Relaxed structures: Ir3Se2Te4

In Ir3Se2Te4, a fraction x of the Se atoms was replaced by S. Every composition used one cell of 9 atoms with 2 of these sites, and the atoms and the lattice relaxed.

Ir3SeSTe4 (Cm), relaxed in PBEsol:
{"group": "Cm", "cell": {"a": 19.313, "b": 3.905, "c": 5.146, "beta": 93.63}, "sites": [["Ir", "2a", 0.0029, 0, 0.0091], ["Ir", "2a", 0.1572, 0.5, 0.4715], ["Ir", "2a", 0.3404, 0, 0.5119], ["S", "2a", 0.1178, 0, 0.2205], ["Se", "2a", 0.3811, 0.5, 0.7907], ["Te", "2a", 0.048, 0.5, 0.7304], ["Te", "2a", 0.2195, 0, 0.7376], ["Te", "2a", 0.2783, 0.5, 0.2451], ["Te", "2a", 0.4549, 0, 0.2832]]}

Ir3S2Te4 (C2/m), relaxed in PBEsol:
{"group": "C2/m", "cell": {"a": 19.163, "b": 3.878, "c": 5.111, "beta": 94.68}, "sites": [["Ir", "2a", 0, 0, 0], ["Ir", "4i", 0.1578, 0.5, 0.4738], ["S", "4i", 0.1171, 0, 0.2168], ["Te", "4i", 0.0472, 0.5, 0.7245], ["Te", "4i", 0.221, 0, 0.7469]]}
